Relaxed structures: I4/mcm Co2B(101) on P4/mmm MnPt(001)

4 cells of Co2B(101) on 4 of MnPt(001), with [1-1-1] along [110]; the film is strained by +2.3% and −2.1% in the plane and −0.1% along its normal. The learned potential PET-MAD placed the film on the substrate, for up to three pairs of terminations. DFT then relaxed up to 6 Å on each side of the interface, with the rest of the substrate held and the rest of the film rigid, and the same atoms of each slab alone.

The interface (28 B, 56 Co, 32 Mn and 32 Pt atoms), relaxed in r2SCAN+rVV10:
148
Lattice="3.9959 0 0 0 15.9837 0 0 0 38.4" pbc="T T F"
Pt 1.998 0 6.846
Pt 0 1.998 6.846
Pt 1.998 3.996 6.846
Pt 0 5.994 6.846
Pt 1.998 7.992 6.846
Pt 0 9.99 6.846
Pt 1.998 11.988 6.846
Pt 0 13.986 6.846
Mn 0 0 8.671
Mn 1.998 1.998 8.671
Mn 0 3.996 8.671
Mn 1.998 5.994 8.671
Mn 0 7.992 8.671
Mn 1.998 9.99 8.671
Mn 0 11.988 8.671
Mn 1.998 13.986 8.671
Pt 1.998 0 10.495
Pt 0 1.998 10.495
Pt 1.998 3.996 10.495
Pt 0 5.994 10.495
Pt 1.998 7.992 10.495
Pt 0 9.99 10.495
Pt 1.998 11.988 10.495
Pt 0 13.986 10.495
Mn 0 0 12.319
Mn 1.998 1.998 12.319
Mn 0 3.996 12.319
Mn 1.998 5.994 12.319
Mn 0 7.992 12.319
Mn 1.998 9.99 12.319
Mn 0 11.988 12.319
Mn 1.998 13.986 12.319
Pt 1.998 0 14.144
Pt 0 1.998 14.144
Pt 1.998 3.996 14.144
Pt 0 5.994 14.144
Pt 1.998 7.992 14.144
Pt 0 9.99 14.144
Pt 1.998 11.988 14.144
Pt 0 13.986 14.144
Mn 1.974 9.967 15.925
Mn 3.989 11.979 15.904
Mn 1.99 14.007 15.91
Mn 0.017 0.045 15.966
Mn 2.045 2.031 16.007
Mn 0.033 4.03 16.044
Mn 2.021 5.999 16.016
Mn 3.983 7.982 15.983
Pt 1.978 11.986 17.669
Pt 3.986 13.985 17.708
Pt 1.975 8.066 17.832
Pt 3.948 10.015 17.758
Pt 2.029 15.954 17.794
Pt 0.091 2.009 17.866
Pt 2.064 4.024 17.925
Pt 0.05 6.064 17.887
Mn 3.968 12.05 19.517
Mn 1.965 13.818 19.473
Mn 2.169 1.858 19.584
Mn 2.105 6.157 19.606
Mn 1.856 10.184 19.554
Mn 0.056 15.83 19.679
Mn 0.131 4.238 19.911
Mn 3.767 8.383 19.902
Co 0.412 6.591 21.401
Co 3.489 10.643 21.399
Co 1.362 2.784 21.541
Co 2.417 14.925 21.464
B 1.461 11.238 21.602
B 3.383 3.218 21.738
B 2.436 7.173 21.656
Co 0.446 13.165 21.744
Co 3.416 1.148 21.843
Co 2.405 5.035 21.838
Co 1.473 9.042 21.795
B 0.443 15.268 21.791
Co 3.504 8.503 22.908
Co 2.493 12.54 22.886
Co 1.463 0.6 23.01
Co 0.443 4.553 23.001
B 3.448 6.384 23.197
B 2.506 10.387 23.172
B 1.463 14.398 23.202
B 0.436 2.412 23.278
Co 1.491 6.933 23.497
Co 0.54 10.934 23.49
Co 2.479 2.945 23.574
Co 3.488 14.92 23.554
Co 0.55 13.018 24.549
Co 3.527 1.038 24.593
Co 2.525 5.056 24.586
Co 1.55 9.031 24.552
B 0.535 5.577 24.841
B 3.551 9.565 24.8
B 2.549 13.536 24.834
B 1.534 1.569 24.876
Co 0.552 3.442 25.128
Co 3.557 7.441 25.085
Co 2.568 11.425 25.064
Co 1.558 15.407 25.106
Co 2.586 2.837 26.184
Co 1.587 6.833 26.184
Co 0.588 10.829 26.184
Co 3.585 14.825 26.184
B 2.608 0.7 26.446
B 1.609 4.696 26.446
B 0.61 8.692 26.446
B 3.607 12.688 26.446
Co 0.621 1.212 26.708
Co 3.618 5.208 26.708
Co 2.619 9.204 26.708
Co 1.62 13.2 26.708
Co 0.667 3.33 27.789
Co 3.664 7.325 27.789
Co 2.665 11.322 27.789
Co 1.666 15.317 27.789
B 2.676 3.842 28.051
B 1.677 7.838 28.051
B 0.678 11.834 28.051
B 3.675 15.83 28.051
Co 2.697 1.705 28.312
Co 1.699 5.701 28.312
Co 0.7 9.697 28.312
Co 3.696 13.693 28.312
Co 0.724 1.13 29.393
Co 3.721 5.126 29.393
Co 2.722 9.122 29.393
Co 1.723 13.118 29.393
B 3.743 2.989 29.655
B 2.744 6.984 29.655
B 1.745 10.98 29.655
B 0.746 14.976 29.655
Co 1.756 3.501 29.917
Co 0.757 7.497 29.917
Co 3.754 11.493 29.917
Co 2.755 15.489 29.917
Co 2.801 1.623 30.998
Co 1.802 5.619 30.998
Co 0.803 9.614 30.998
Co 3.8 13.61 30.998
B 0.814 2.135 31.26
B 3.811 6.131 31.26
B 2.812 10.127 31.26
B 1.813 14.123 31.26
Co 3.832 3.994 31.521
Co 2.833 7.99 31.521
Co 1.835 11.986 31.521
Co 0.836 15.982 31.521

The strained slab of I4/mcm Co2B(101) alone (28 B and 56 Co atoms), relaxed in r2SCAN+rVV10:
84
Lattice="3.9959 0 0 0 15.9837 0 0 0 24" pbc="T T F"
Co 1.464 2.822 6.961
Co 0.469 6.776 6.986
Co 3.462 10.814 6.961
Co 2.466 14.768 6.986
B 3.491 3.246 7.281
B 2.49 7.258 7.297
B 1.493 11.238 7.281
B 0.492 15.25 7.297
Co 3.465 1.149 7.404
Co 2.479 5.155 7.398
Co 1.467 9.141 7.404
Co 0.481 13.147 7.398
Co 1.49 0.59 8.508
Co 0.488 4.591 8.495
Co 3.488 8.582 8.508
Co 2.486 12.582 8.495
B 0.492 2.436 8.75
B 3.492 6.44 8.778
B 2.49 10.428 8.75
B 1.494 14.432 8.778
Co 2.506 2.977 9.072
Co 1.514 6.988 9.098
Co 0.508 10.968 9.072
Co 3.512 14.979 9.098
Co 3.551 1.087 10.127
Co 2.554 5.072 10.124
Co 1.553 9.078 10.127
Co 0.556 13.064 10.124
B 1.557 1.605 10.39
B 0.559 5.604 10.385
B 3.555 9.597 10.39
B 2.557 13.596 10.385
Co 0.581 3.475 10.642
Co 2.579 11.466 10.642
Co 3.576 7.472 10.655
Co 1.578 15.464 10.655
Co 2.61 2.874 11.738
Co 1.611 6.87 11.738
Co 0.612 10.866 11.738
Co 3.609 14.862 11.738
B 2.631 0.737 12
B 1.633 4.733 12
B 0.633 8.729 12
B 3.631 12.725 12
Co 0.645 1.25 12.262
Co 3.642 5.246 12.262
Co 2.643 9.242 12.262
Co 1.644 13.238 12.262
Co 0.69 3.367 13.343
Co 3.687 7.363 13.343
Co 2.688 11.359 13.343
Co 1.689 15.355 13.343
B 2.699 3.88 13.605
B 1.7 7.875 13.605
B 0.702 11.871 13.605
B 3.698 15.867 13.605
Co 2.721 1.742 13.866
Co 1.722 5.738 13.866
Co 0.723 9.734 13.866
Co 3.72 13.73 13.866
Co 0.748 1.167 14.947
Co 3.745 5.163 14.947
Co 2.746 9.159 14.947
Co 1.747 13.155 14.947
B 3.766 3.026 15.209
B 2.767 7.022 15.209
B 1.768 11.018 15.209
B 0.769 15.014 15.209
Co 1.78 3.539 15.471
Co 0.78 7.535 15.471
Co 3.777 11.53 15.471
Co 2.779 15.526 15.471
Co 2.824 1.66 16.552
Co 1.825 5.656 16.552
Co 0.826 9.652 16.552
Co 3.823 13.648 16.552
B 0.837 2.172 16.814
B 3.834 6.168 16.814
B 2.835 10.164 16.814
B 1.836 14.16 16.814
Co 0.859 0.035 17.075
Co 3.856 4.031 17.075
Co 2.857 8.027 17.075
Co 1.858 12.023 17.075
